Relaxed structures from a DFT study of an O vacancy near the interface of amorphous Al2O3 on bixbyite In2O3(001)

They can include metastable forms and reference structures, such as a clean host or a free molecule. Learned potentials proposed many of the starting structures, and made any amorphous part.

A reaction's end (Al44H2In48O137), relaxed in r2SCAN under constraints:
231
Lattice="10.1571 0 0 0 10.1571 0 0 0 26.5713" pbc="T T T"
O 6.477 4.013 0.13
O 1.983 4.518 0.266
O 3.894 9.49 0.356
In 2.699 7.781 0.94
In 0.226 9.841 1.044
In 7.885 2.695 1.107
In 0.1 4.962 1.081
In 7.615 7.76 1.118
In 5.308 0.585 1.245
In 2.718 2.787 1.23
In 5.369 5.44 1.254
O 9.331 1.245 2.083
O 1.214 6.444 2.13
O 6.325 9.101 2.123
O 4.209 4.045 2.225
O 4.022 6.801 2.327
O 1.729 9.18 2.399
O 3.672 1.347 2.542
O 8.745 4.139 2.475
O 6.812 6.349 2.515
O 9.086 8.664 2.451
O 6.516 1.747 2.625
O 1.377 3.64 2.672
In 7.84 0.123 3.311
In 2.667 5.253 3.306
In 0.488 7.769 3.636
In 9.981 2.68 3.674
In 5.529 7.771 3.657
In 4.924 2.686 3.758
In 2.668 0.162 3.982
In 7.798 5.232 4.053
O 4.008 8.731 4.749
O 1.352 1.709 4.825
O 6.447 3.689 4.821
O 9.112 6.819 4.793
O 6.797 9.199 4.846
O 8.746 1.276 4.859
O 3.66 4.146 4.901
O 1.735 6.363 4.871
O 6.321 6.446 5.227
O 1.252 9.117 5.199
O 4.1 1.343 5.272
O 9.211 4.037 5.254
In 0.155 0.5 6.215
In 2.685 2.713 6.218
In 7.778 2.702 6.222
In 5.221 4.909 6.234
In 0.16 5.595 6.213
In 2.673 7.784 6.207
In 7.756 7.786 6.201
In 5.23 9.971 6.199
O 6.336 1.369 7.174
O 1.267 4.056 7.198
O 4.097 6.447 7.192
O 9.184 9.125 7.169
O 6.795 4.13 7.55
O 8.729 6.365 7.543
O 3.639 9.215 7.536
O 1.716 1.289 7.575
O 9.114 1.731 7.632
O 1.336 6.827 7.641
O 6.409 8.757 7.615
O 4.02 3.671 7.668
In 7.75 0.173 8.394
In 2.679 5.25 8.43
In 4.858 7.804 8.744
In 0.495 2.71 8.753
In 5.565 2.709 8.768
In 9.944 7.79 8.754
In 2.672 0.173 9.099
In 7.761 5.255 9.082
O 9.106 3.669 9.849
O 6.408 6.835 9.826
O 6.782 1.285 9.937
O 4.008 1.74 9.927
O 1.321 8.767 9.882
O 8.715 9.222 9.929
O 1.705 4.135 9.978
O 3.626 6.394 9.959
O 1.242 1.369 10.349
O 6.354 4.074 10.294
O 9.182 6.445 10.321
O 4.081 9.161 10.313
In 5.183 0.54 11.325
In 2.667 2.687 11.339
In 7.771 2.718 11.266
In 0.123 4.885 11.291
In 5.237 5.619 11.271
In 2.671 7.832 11.296
In 7.715 7.804 11.27
In 0.112 10.001 11.299
O 4.127 4.042 12.158
O 6.27 9.143 12.233
O 1.221 6.438 12.321
O 9.169 1.374 12.369
O 6.411 1.819 12.634
O 8.726 4.126 12.606
O 6.781 6.384 12.593
O 9.085 8.774 12.635
O 1.345 3.65 12.747
O 4.014 6.893 12.683
O 1.671 9.201 12.666
O 3.603 1.315 12.853
In 7.667 0.136 13.428
In 2.72 5.279 13.36
In 4.913 2.749 13.849
In 0.391 7.745 13.796
In 9.973 2.724 13.9
In 5.495 7.77 13.936
In 7.838 5.326 14.124
In 2.545 0.077 14.295
O 3.837 4.291 14.799
O 8.899 6.997 14.857
O 6.97 8.978 14.888
O 4.135 9.057 15.029
O 1.047 1.426 15.124
O 6.7 3.581 15.077
O 8.668 1.15 15.199
O 5.767 1.254 15.213
O 9.347 4.218 15.244
O 6.071 6.16 15.24
O 2.074 6.283 15.212
O 1.102 8.92 15.446
Al 7.227 2.008 15.781
Al 8.005 8.093 15.946
Al 4.756 0.154 16.123
Al 10.125 0.203 16.13
Al 5.979 4.747 16.238
O 3.328 1.187 16.332
Al 3.049 4.935 16.266
O 1.599 3.88 16.401
Al 0.071 4.86 16.59
Al 1.684 7.348 16.627
Al 1.885 2.103 16.762
O 9.134 9.085 16.927
O 4.59 4.078 17.122
O 0.116 6.564 17.151
O 7.404 4.888 17.363
O 7.088 7.602 17.355
O 7.319 2.069 17.546
O 0.607 1.104 17.607
O 2.842 6.136 17.595
O 5.602 9.902 17.589
O 1.493 8.514 18.01
O 9.729 4.04 18.141
Al 9.889 8.133 18.35
Al 8 3.508 18.368
Al 7.617 6.311 18.389
O 2.368 2.813 18.521
Al 4.13 3.184 18.569
Al 5.901 8.292 18.574
Al 6.551 0.822 18.708
O 4.199 7.923 18.902
Al 1.013 3.804 19.211
Al 0.861 0.658 19.342
Al 2.699 8.706 19.276
O 5.061 1.842 19.374
Al 3.341 6.195 19.372
O 6.275 6.608 19.428
O 8.945 6.92 19.433
O 2.659 0.252 19.63
O 6.845 9.422 19.602
O 9.769 9.496 19.603
O 6.968 3.923 19.714
O 4.264 4.548 19.666
H 9.998 2.722 19.931
O 7.799 1.451 20.037
O 1.82 5.034 20.116
O 2.206 7.4 20.325
Al 5.984 5.333 20.611
Al 8.279 9.809 20.661
Al 3.992 0.991 20.758
H 0.806 1.321 20.765
Al 6.522 2.573 20.9
O 4.346 6.25 21.222
Al 8.601 6.765 21.241
Al 3.767 4.225 21.444
Al 9.245 2.256 21.462
O 3.15 2.461 21.507
Al 1.685 6.2 21.604
O 5.589 1.215 21.715
O 5.497 3.939 21.788
O 7.35 5.665 21.752
O 7.927 8.349 21.785
O 3.776 9.506 21.785
O 9.142 0.539 22.038
O 10.088 6.116 21.992
O 7.779 2.937 22.102
Al 4.012 7.718 22.175
O 0.181 3.349 22.384
O 2.473 4.676 22.578
Al 1.841 2.84 22.771
O 2.436 7.342 22.863
O 1.529 0.984 23.026
Al 6.998 4.224 23.085
Al 2.974 0.002 23.21
Al 6.975 8.28 23.33
Al 0.015 0.103 23.396
Al 10.032 4.916 23.368
Al 5.774 1.184 23.464
O 5.252 7.717 23.478
O 0.151 8.598 23.95
O 6.923 10.005 23.978
O 4.15 0.939 24.119
O 6.212 2.72 24.165
O 8.504 4.656 24.153
O 6.178 5.369 24.18
O 7.991 7.37 24.424
O 1.607 3.23 24.545
O 0.887 5.898 24.546
Al 1.794 7.711 24.53
O 2.569 9.334 24.661
O 9.5 1.072 24.785
Al 4.87 6.354 24.868
O 4.115 4.575 25.221
Al 2.34 4.903 25.165
Al 7.552 5.79 25.243
Al 7.944 0.351 25.369
Al 9.49 7.775 25.377
O 3.168 6.803 25.458
Al 0.48 2.276 25.55
Al 5.286 3.278 25.551
Al 3.264 0.482 25.743
O 6.05 6.732 26.28
O 0.909 8.086 26.319
O 8.638 9.145 26.293
O 4.243 2.023 26.427
O 1.622 1.198 26.492
O 6.969 1.162 26.524
O 8.826 6.339 26.535
O 9.61 3.234 26.562

A reaction's end (Al44H2In48O137), relaxed in r2SCAN:
231
Lattice="10.1571 0 0 0 10.1571 0 0 0 26.5713" pbc="T T T"
O 6.441 4.026 0.129
O 1.927 4.485 0.249
O 3.856 9.487 0.336
In 2.665 7.777 0.938
In 0.194 9.834 1.048
In 7.851 2.7 1.108
In 0.064 4.962 1.079
In 7.581 7.76 1.122
In 5.274 0.58 1.238
In 2.686 2.782 1.242
In 5.338 5.446 1.263
O 9.305 1.246 2.081
O 1.19 6.437 2.127
O 6.294 9.103 2.124
O 4.181 4.043 2.224
O 3.995 6.804 2.333
O 1.706 9.178 2.4
O 3.652 1.341 2.545
O 8.722 4.136 2.474
O 6.788 6.348 2.52
O 9.06 8.66 2.455
O 6.49 1.745 2.621
O 1.354 3.642 2.678
In 7.817 0.126 3.312
In 2.647 5.251 3.312
In 0.473 7.769 3.638
In 9.965 2.673 3.675
In 5.514 7.768 3.665
In 4.909 2.686 3.759
In 2.656 0.156 3.986
In 7.787 5.232 4.056
O 1.345 1.709 4.827
O 6.44 3.684 4.822
O 9.104 6.815 4.793
O 4 8.731 4.754
O 6.788 9.196 4.847
O 8.737 1.272 4.86
O 3.652 4.146 4.903
O 1.726 6.365 4.873
O 6.317 6.445 5.232
O 1.247 9.113 5.201
O 4.096 1.339 5.273
O 9.206 4.036 5.252
In 0.156 0.502 6.218
In 2.685 2.708 6.222
In 7.779 2.702 6.225
In 5.221 4.904 6.237
In 0.159 5.589 6.215
In 2.673 7.783 6.211
In 7.756 7.785 6.205
In 5.228 9.972 6.205
O 6.34 1.368 7.176
O 1.27 4.052 7.201
O 4.102 6.446 7.192
O 9.188 9.124 7.166
O 8.737 6.367 7.544
O 3.646 9.21 7.543
O 1.725 1.28 7.581
O 9.122 1.734 7.635
O 6.804 4.131 7.554
O 1.345 6.82 7.64
O 6.415 8.758 7.619
O 4.03 3.665 7.665
In 7.759 0.174 8.394
In 2.692 5.247 8.427
In 9.965 7.794 8.749
In 0.512 2.703 8.763
In 5.579 2.708 8.771
In 4.87 7.798 8.75
In 2.691 0.168 9.111
In 7.779 5.252 9.087
O 6.427 6.829 9.822
O 6.801 1.287 9.941
O 4.028 1.745 9.93
O 9.126 3.671 9.857
O 1.346 8.754 9.889
O 8.744 9.23 9.918
O 1.742 4.127 9.978
O 3.647 6.378 9.963
O 6.369 4.069 10.302
O 9.216 6.445 10.316
O 4.103 9.152 10.324
O 1.271 1.37 10.356
In 7.747 7.816 11.245
In 5.204 0.544 11.336
In 7.79 2.717 11.275
In 0.165 4.889 11.285
In 5.256 5.603 11.283
In 2.699 7.808 11.311
In 0.14 10.006 11.298
In 2.709 2.688 11.36
O 6.313 9.147 12.223
O 4.174 4.043 12.255
O 9.195 1.38 12.371
O 1.248 6.428 12.363
O 6.434 1.83 12.649
O 8.773 4.123 12.613
O 6.841 6.386 12.56
O 9.107 8.784 12.627
O 1.359 3.653 12.717
O 4.04 6.839 12.693
O 1.704 9.197 12.655
O 3.652 1.294 12.829
In 7.697 0.157 13.432
In 2.731 5.244 13.433
In 0.414 7.775 13.791
In 4.92 2.723 13.917
In 10.011 2.737 13.906
In 5.574 7.75 13.876
In 7.931 5.347 14.089
In 2.607 0.048 14.28
O 3.507 3.96 14.913
O 8.943 7.023 14.875
O 4.227 8.98 14.935
O 7.009 8.998 14.898
O 1.126 1.503 15.098
O 6.788 3.59 15.101
O 5.863 1.249 15.217
O 8.74 1.168 15.209
O 6.149 6.135 15.162
O 9.422 4.229 15.289
O 2.179 6.272 15.275
O 1.115 8.95 15.43
Al 7.303 2.019 15.807
Al 4.877 0.052 16.03
Al 8.057 8.133 15.962
Al 0.039 0.245 16.124
O 3.392 1.018 16.119
Al 6.223 4.827 16.263
Al 3.073 4.944 16.355
Al 2.083 2.069 16.668
Al 1.692 7.31 16.686
O 1.52 4.012 16.822
Al 10.052 4.843 16.792
O 9.164 9.142 16.952
O 4.807 4.269 17.075
O 0.094 6.567 17.227
O 7.091 7.584 17.319
O 7.654 4.91 17.399
O 0.732 1.161 17.548
O 7.344 2.065 17.581
O 2.91 6.196 17.64
O 5.614 9.88 17.573
O 1.503 8.539 18.001
O 2.897 2.746 18.175
O 9.768 3.919 18.405
Al 7.682 6.372 18.416
Al 9.914 8.235 18.398
Al 4.507 3.265 18.492
Al 8.054 3.454 18.48
Al 5.875 8.273 18.562
Al 6.558 0.771 18.727
Al 1.447 3.743 18.83
O 4.168 8.04 19.012
Al 0.791 0.903 19.331
O 5.12 1.818 19.415
Al 3.377 6.261 19.403
O 6.258 6.582 19.37
Al 2.608 8.766 19.351
O 8.945 7.032 19.479
O 4.383 4.594 19.619
O 6.9 9.344 19.551
O 9.808 9.623 19.631
O 6.888 3.873 19.693
O 2.482 0.315 19.769
H 1.314 2.454 19.766
O 2.022 4.946 20.048
O 7.646 1.389 20.102
H 9.827 1.899 20.218
O 2.098 7.385 20.302
Al 5.934 5.315 20.576
Al 8.259 9.809 20.667
Al 3.926 1.02 20.759
Al 6.407 2.529 20.903
O 4.292 6.292 21.181
Al 3.654 4.234 21.326
Al 8.564 6.776 21.264
O 3.103 2.472 21.498
Al 9.108 2.193 21.633
Al 1.659 6.173 21.578
O 7.307 5.651 21.713
O 5.485 1.201 21.762
O 5.403 3.954 21.779
O 7.876 8.348 21.805
O 3.719 9.491 21.774
O 10.059 6.091 21.965
O 9.089 0.479 22.108
O 7.646 2.916 22.133
Al 3.974 7.726 22.182
O 0.095 3.336 22.394
O 2.402 4.676 22.547
Al 1.786 2.856 22.733
O 1.467 0.967 22.9
O 2.398 7.326 22.859
Al 6.889 4.239 23.073
Al 2.92 0.007 23.189
Al 6.925 8.299 23.346
Al 0.007 0.058 23.424
Al 9.968 4.918 23.355
Al 5.706 1.192 23.495
O 5.202 7.734 23.489
O 0.102 8.547 23.949
O 6.869 10.019 23.999
O 4.079 0.929 24.133
O 8.432 4.667 24.13
O 6.133 2.734 24.183
O 6.114 5.394 24.174
O 7.935 7.376 24.435
O 1.586 3.189 24.523
O 0.842 5.87 24.542
Al 1.746 7.7 24.521
O 2.458 9.365 24.643
O 9.491 1.052 24.794
Al 4.814 6.372 24.879
Al 2.288 4.874 25.15
O 4.065 4.591 25.24
Al 7.495 5.789 25.24
Al 7.914 0.352 25.374
Al 9.441 7.762 25.389
O 3.12 6.826 25.463
Al 0.452 2.277 25.559
Al 5.229 3.291 25.57
Al 3.208 0.483 25.74
O 6.004 6.739 26.287
O 0.862 8.078 26.327
O 8.599 9.143 26.298
O 4.202 2.024 26.435
O 1.584 1.199 26.508
O 6.94 1.167 26.526
O 9.563 3.239 26.546
O 8.781 6.332 26.534

A reaction's end (Al44In48O137), relaxed in r2SCAN:
229
Lattice="10.1571 0 0 0 10.1571 0 0 0 26.5713" pbc="T T T"
O 6.475 4.019 0.13
O 1.944 4.508 0.224
O 3.87 9.471 0.343
In 2.67 7.764 0.936
In 7.862 2.69 1.121
In 0.082 4.957 1.069
In 7.597 7.753 1.131
In 0.207 9.829 1.056
In 5.28 0.57 1.248
In 2.7 2.797 1.218
In 5.344 5.434 1.253
O 9.31 1.238 2.089
O 1.196 6.436 2.128
O 6.306 9.095 2.128
O 4.191 4.037 2.224
O 4.002 6.795 2.325
O 1.714 9.168 2.402
O 3.651 1.344 2.538
O 8.733 4.135 2.479
O 6.79 6.34 2.519
O 9.07 8.656 2.458
O 6.495 1.738 2.624
O 1.362 3.64 2.663
In 7.823 0.119 3.321
In 2.651 5.247 3.312
In 0.477 7.762 3.643
In 9.972 2.676 3.677
In 5.515 7.761 3.665
In 4.908 2.68 3.761
In 2.657 0.156 3.985
In 7.788 5.226 4.058
O 1.345 1.708 4.828
O 6.437 3.68 4.825
O 9.103 6.813 4.799
O 3.998 8.726 4.752
O 8.738 1.271 4.864
O 3.651 4.141 4.904
O 1.726 6.359 4.875
O 6.787 9.191 4.851
O 6.315 6.44 5.234
O 1.245 9.113 5.203
O 4.093 1.335 5.274
O 9.205 4.033 5.258
In 0.15 0.498 6.222
In 2.682 2.707 6.227
In 7.773 2.697 6.23
In 5.217 4.901 6.242
In 0.154 5.588 6.222
In 2.668 7.78 6.215
In 7.752 7.781 6.21
In 5.225 9.967 6.207
O 6.334 1.363 7.182
O 1.265 4.051 7.206
O 4.095 6.442 7.197
O 9.181 9.121 7.176
O 3.638 9.208 7.542
O 1.715 1.282 7.582
O 9.113 1.73 7.641
O 6.797 4.127 7.559
O 8.729 6.362 7.553
O 1.335 6.821 7.647
O 6.407 8.752 7.623
O 4.022 3.664 7.673
In 7.751 0.168 8.406
In 2.68 5.246 8.438
In 0.498 2.704 8.767
In 5.571 2.706 8.781
In 4.862 7.796 8.754
In 9.948 7.787 8.764
In 2.677 0.168 9.108
In 7.769 5.249 9.095
O 6.416 6.83 9.839
O 6.792 1.285 9.946
O 4.014 1.736 9.931
O 9.115 3.665 9.873
O 1.328 8.761 9.89
O 8.722 9.216 9.939
O 1.713 4.129 9.986
O 3.633 6.386 9.966
O 6.369 4.068 10.309
O 9.193 6.437 10.333
O 4.089 9.155 10.319
O 1.25 1.366 10.358
In 5.193 0.536 11.333
In 7.787 2.715 11.288
In 0.139 4.881 11.307
In 5.251 5.612 11.286
In 2.682 7.825 11.304
In 7.727 7.796 11.285
In 0.119 10 11.312
In 2.679 2.683 11.352
O 4.139 4.038 12.169
O 6.284 9.138 12.239
O 1.233 6.434 12.339
O 9.18 1.375 12.385
O 6.422 1.82 12.642
O 6.805 6.369 12.614
O 9.095 8.77 12.648
O 8.757 4.122 12.652
O 4.03 6.881 12.687
O 1.683 9.194 12.667
O 3.624 1.307 12.85
O 1.357 3.651 12.758
In 7.675 0.136 13.439
In 2.733 5.275 13.38
In 0.402 7.741 13.807
In 4.924 2.744 13.863
In 9.994 2.734 13.936
In 5.517 7.751 13.937
In 7.88 5.317 14.164
In 2.564 0.068 14.292
O 3.827 4.261 14.812
O 8.921 6.992 14.886
O 6.979 8.97 14.895
O 4.162 9.045 15.01
O 1.068 1.417 15.095
O 6.725 3.582 15.091
O 8.684 1.13 15.211
O 5.806 1.25 15.21
O 2.131 6.291 15.239
O 6.113 6.158 15.267
O 9.348 4.165 15.366
O 1.107 8.908 15.447
Al 7.258 2.011 15.791
Al 8 8.083 15.959
Al 4.784 0.144 16.094
Al 10.143 0.18 16.108
O 3.349 1.169 16.277
Al 6.037 4.748 16.265
Al 3.066 4.938 16.283
O 1.617 3.874 16.436
Al 1.922 2.093 16.748
Al 1.687 7.313 16.662
Al 0.07 4.765 16.759
O 9.14 9.066 16.935
O 4.641 4.09 17.121
O 0.136 6.5 17.219
O 7.473 4.885 17.405
O 7.059 7.619 17.368
O 0.63 1.085 17.547
O 7.308 2.073 17.56
O 2.904 6.154 17.62
O 5.59 9.915 17.59
O 1.476 8.513 18.009
Al 8.001 3.48 18.43
O 9.769 3.91 18.361
Al 7.583 6.333 18.409
Al 9.884 8.142 18.364
O 2.457 2.768 18.491
Al 4.172 3.212 18.563
Al 5.864 8.326 18.581
Al 6.529 0.835 18.71
O 4.15 8.047 18.995
Al 0.745 0.79 19.32
O 5.036 1.834 19.392
Al 1.067 3.492 19.449
Al 3.443 6.279 19.367
O 6.19 6.605 19.399
Al 2.578 8.73 19.355
O 8.894 6.968 19.453
O 4.282 4.589 19.646
O 6.837 9.439 19.604
O 9.764 9.546 19.615
O 6.918 3.921 19.725
O 2.455 0.279 19.784
O 7.771 1.485 20.045
O 1.88 4.796 20.335
O 2.106 7.288 20.254
Al 5.931 5.322 20.604
Al 8.262 9.823 20.657
Al 3.934 1.011 20.772
Al 6.46 2.582 20.914
O 4.295 6.287 21.205
Al 8.566 6.781 21.255
Al 3.646 4.252 21.4
Al 9.213 2.269 21.469
O 3.093 2.472 21.503
Al 1.658 6.162 21.615
O 5.54 1.22 21.73
O 7.301 5.683 21.737
O 5.42 3.952 21.783
O 7.907 8.374 21.797
O 3.747 9.496 21.775
O 9.192 0.551 21.991
O 10.052 6.114 21.989
O 7.737 2.946 22.105
Al 3.995 7.726 22.201
O 0.148 3.374 22.4
O 2.51 4.673 22.747
Al 1.816 2.847 22.799
O 2.391 7.358 22.835
O 1.498 0.973 22.943
Al 6.932 4.231 23.085
Al 2.939 10.156 23.199
Al 6.949 8.29 23.34
Al 0.004 0.093 23.393
Al 9.965 4.936 23.376
Al 5.737 1.187 23.476
O 5.226 7.735 23.492
O 0.11 8.587 23.943
O 6.906 10.019 23.973
O 4.112 0.925 24.12
O 6.166 2.729 24.165
O 8.443 4.658 24.153
O 6.13 5.386 24.173
O 7.957 7.368 24.427
O 0.838 5.892 24.543
Al 1.754 7.706 24.519
O 1.591 3.165 24.567
O 2.505 9.347 24.649
O 9.482 1.061 24.773
Al 4.834 6.353 24.888
Al 2.324 4.872 25.101
O 4.108 4.58 25.302
Al 7.504 5.789 25.253
Al 7.924 0.35 25.374
O 3.134 6.808 25.422
Al 9.458 7.766 25.381
Al 0.45 2.255 25.574
Al 5.269 3.269 25.576
Al 3.23 0.472 25.745
O 6.024 6.734 26.285
O 0.881 8.076 26.314
O 8.613 9.142 26.298
O 4.219 2.006 26.428
O 1.591 1.177 26.511
O 6.94 1.166 26.519
O 8.794 6.335 26.536
O 9.572 3.223 26.562

A reaction's end (Al44H2In48O137), relaxed in HSE06:
231
Lattice="10.1571 0 0 0 10.1571 0 0 0 26.5713" pbc="T T T"
O 6.434 3.985 0.181
O 1.932 4.49 0.244
O 3.859 9.48 0.363
In 2.662 7.774 0.95
In 7.858 2.686 1.13
In 0.077 4.949 1.081
In 7.604 7.755 1.149
In 0.202 9.837 1.078
In 2.701 2.795 1.24
In 5.277 0.569 1.256
In 5.345 5.434 1.269
O 9.302 1.24 2.103
O 1.186 6.43 2.139
O 6.306 9.092 2.133
O 4.181 4.045 2.242
O 3.997 6.794 2.325
O 1.705 9.169 2.416
O 8.733 4.134 2.484
O 6.787 6.343 2.527
O 9.067 8.664 2.475
O 3.651 1.344 2.553
O 6.486 1.726 2.634
O 1.361 3.634 2.68
In 7.817 0.124 3.331
In 2.644 5.245 3.319
In 9.972 2.675 3.687
In 0.476 7.759 3.651
In 5.515 7.764 3.67
In 4.905 2.682 3.768
In 2.658 0.156 3.995
In 7.788 5.226 4.064
O 1.344 1.703 4.837
O 6.437 3.682 4.827
O 9.103 6.808 4.804
O 4.001 8.727 4.756
O 8.742 1.275 4.867
O 3.652 4.139 4.912
O 1.724 6.361 4.878
O 6.785 9.189 4.854
O 6.316 6.439 5.233
O 1.25 9.112 5.207
O 4.093 1.335 5.279
O 9.201 4.036 5.259
In 0.152 0.498 6.224
In 2.683 2.706 6.231
In 7.774 2.698 6.231
In 5.217 4.902 6.242
In 0.155 5.587 6.224
In 2.67 7.779 6.216
In 7.752 7.781 6.211
In 5.226 9.969 6.21
O 6.34 1.363 7.179
O 1.269 4.052 7.206
O 4.094 6.442 7.196
O 9.18 9.123 7.172
O 3.642 9.205 7.542
O 1.716 1.284 7.584
O 9.118 1.729 7.636
O 6.797 4.128 7.555
O 8.732 6.366 7.551
O 1.334 6.818 7.642
O 6.407 8.756 7.619
O 4.026 3.668 7.673
In 7.754 0.17 8.4
In 2.682 5.247 8.434
In 0.499 2.706 8.763
In 5.574 2.709 8.775
In 4.863 7.797 8.75
In 9.951 7.789 8.758
In 2.68 0.169 9.106
In 7.771 5.251 9.09
O 6.416 6.829 9.831
O 6.795 1.293 9.933
O 4.02 1.734 9.927
O 9.119 3.67 9.864
O 1.331 8.763 9.884
O 8.728 9.216 9.925
O 1.712 4.131 9.978
O 3.636 6.391 9.958
O 6.372 4.072 10.297
O 9.196 6.438 10.322
O 4.088 9.158 10.311
O 1.256 1.368 10.351
In 5.199 0.539 11.32
In 2.684 2.688 11.341
In 7.788 2.721 11.276
In 0.145 4.887 11.299
In 5.253 5.613 11.276
In 2.687 7.827 11.299
In 7.73 7.798 11.271
In 0.124 10.002 11.298
O 4.137 4.046 12.162
O 6.298 9.147 12.216
O 1.241 6.434 12.344
O 9.179 1.376 12.37
O 6.424 1.82 12.623
O 8.762 4.126 12.628
O 6.806 6.372 12.596
O 9.101 8.776 12.624
O 1.366 3.656 12.746
O 4.035 6.879 12.676
O 1.685 9.197 12.653
O 3.627 1.316 12.838
In 7.681 0.137 13.421
In 2.742 5.277 13.383
In 4.926 2.742 13.845
In 0.399 7.754 13.788
In 10.003 2.729 13.91
In 5.527 7.748 13.917
In 7.891 5.316 14.144
In 2.568 0.064 14.278
O 3.871 4.283 14.807
O 8.927 6.991 14.856
O 6.988 8.963 14.866
O 4.179 9.054 14.971
O 1.06 1.404 15.073
O 6.733 3.579 15.077
O 8.68 1.123 15.197
O 5.806 1.258 15.19
O 2.141 6.272 15.245
O 9.365 4.165 15.317
O 6.146 6.162 15.251
O 1.112 8.897 15.429
Al 7.259 2.007 15.777
Al 7.998 8.069 15.933
Al 4.788 0.145 16.066
Al 10.149 0.166 16.09
O 3.345 1.156 16.233
Al 6.031 4.744 16.237
Al 3.077 4.935 16.279
O 1.637 3.859 16.409
Al 1.925 2.076 16.729
Al 0.077 4.737 16.722
Al 1.678 7.28 16.669
O 9.142 9.049 16.908
O 4.647 4.094 17.124
O 0.131 6.467 17.206
O 7.464 4.887 17.391
O 7.059 7.631 17.357
O 0.647 1.055 17.53
O 7.292 2.069 17.546
O 2.933 6.161 17.614
O 5.589 9.93 17.568
O 1.451 8.482 18.015
O 9.766 3.839 18.27
Al 9.857 8.14 18.349
Al 7.983 3.476 18.405
Al 7.554 6.333 18.392
O 2.461 2.747 18.464
Al 4.164 3.217 18.561
Al 5.86 8.35 18.554
Al 6.513 0.846 18.705
O 4.146 8.091 18.974
Al 0.731 0.78 19.311
Al 3.53 6.328 19.344
O 6.132 6.585 19.346
O 5.016 1.832 19.396
Al 1.051 3.448 19.404
O 8.859 6.974 19.445
Al 2.555 8.716 19.353
O 6.826 9.448 19.591
O 9.743 9.544 19.603
O 6.866 3.911 19.694
O 4.227 4.593 19.653
O 2.434 0.258 19.791
O 7.751 1.492 20.044
O 2.14 7.246 20.242
O 1.786 4.728 20.362
H 9.442 4.529 20.543
H 8.706 4.404 20.601
Al 5.904 5.332 20.605
Al 8.25 9.84 20.649
Al 3.915 0.999 20.777
Al 6.432 2.583 20.908
O 4.324 6.319 21.188
Al 8.56 6.8 21.261
Al 3.613 4.217 21.382
Al 9.204 2.285 21.494
O 3.078 2.45 21.516
Al 1.659 6.134 21.605
O 5.521 1.224 21.735
O 7.279 5.702 21.718
O 5.398 3.958 21.773
O 7.89 8.39 21.795
O 3.732 9.499 21.788
O 9.186 0.56 21.992
O 10.053 6.156 22.021
O 7.707 2.951 22.105
Al 3.988 7.728 22.207
O 0.127 3.359 22.472
O 2.505 4.668 22.73
Al 1.805 2.848 22.814
O 2.389 7.343 22.834
O 1.491 0.974 22.965
Al 6.909 4.236 23.094
Al 2.935 0.006 23.213
Al 6.933 8.318 23.341
Al 10.153 0.102 23.4
Al 9.968 4.953 23.393
Al 5.722 1.204 23.48
O 5.219 7.748 23.498
O 0.114 8.599 23.959
O 6.897 10.042 23.979
O 4.106 0.929 24.136
O 8.428 4.697 24.144
O 6.144 2.747 24.174
O 6.123 5.404 24.174
O 7.952 7.414 24.432
Al 1.756 7.701 24.521
O 1.612 3.163 24.586
O 0.853 5.884 24.557
O 2.512 9.341 24.657
O 9.476 1.067 24.782
Al 4.826 6.354 24.904
Al 2.322 4.867 25.132
Al 7.501 5.841 25.233
O 4.106 4.589 25.318
Al 7.918 0.359 25.383
O 3.13 6.81 25.443
Al 9.456 7.8 25.398
Al 0.453 2.26 25.583
Al 5.253 3.266 25.598
Al 3.219 0.472 25.759
O 6.027 6.723 26.294
O 0.879 8.09 26.331
O 8.611 9.161 26.32
O 4.203 2.003 26.444
O 1.579 1.176 26.528
O 6.933 1.168 26.529
O 8.789 6.358 26.533
O 9.565 3.224 26.568
